Relaxed structures: Fm-3m Al(111) on P-6m2 WN(0001)

1 cell of Al(111) on 1 of WN(0001), with [1-10] along [11-20]; the film is strained by +1.1% and +1.1% in the plane and −0.7% along its normal. The learned potential PET-MAD placed the film on the substrate, for up to three pairs of terminations. DFT then relaxed up to 6 Å on each side of the interface, with the rest of the substrate held and the rest of the film rigid, and the same atoms of each slab alone.

The interface (Al6N4W4), relaxed in r2SCAN+rVV10:
14
Lattice="2.8449 0 0 -1.4224 2.4637 0 0 0 38.4" pbc="T T F"
N 0.006 1.647 7.542
W 0.005 0.004 8.672
N 0.002 1.645 10.209
W 0.001 0.002 11.58
N -0.007 1.649 13.013
W 2.843 0.003 14.448
N -0.009 1.647 15.855
W 2.835 0.005 17.323
Al -0.007 1.644 19.516
Al 1.428 0.814 21.824
Al -1.408 2.45 24.122
Al 0.014 1.629 26.402
Al 1.438 0.804 28.678
Al 1.434 2.442 30.981

The strained slab of Fm-3m Al(111) alone (Al6), relaxed in r2SCAN+rVV10:
6
Lattice="2.8449 0 0 -1.4224 2.4637 0 0 0 25.6" pbc="T T F"
Al -0.003 1.637 7.081
Al 1.421 0.813 9.384
Al 1.419 2.456 11.66
Al -0.004 1.635 13.94
Al 1.42 0.81 16.216
Al 1.416 2.448 18.519

The interface (Al6N4W4), relaxed in r2SCAN+rVV10:
14
Lattice="2.8449 0 0 -1.4224 2.4637 0 0 0 38.4" pbc="T T F"
W 0.007 0.006 7.63
N 0.008 1.647 9.056
W 0.009 0.005 10.432
N 0.003 1.644 11.881
W -1.415 2.462 13.308
N 0.006 1.641 14.751
W -1.414 2.461 16.169
N 0.006 1.641 17.412
Al 0.006 1.642 19.32
Al 0.001 0.005 21.615
Al 1.405 0.839 23.924
Al -0.018 1.66 26.204
Al 2.83 0.017 28.48
Al 1.41 0.833 30.783
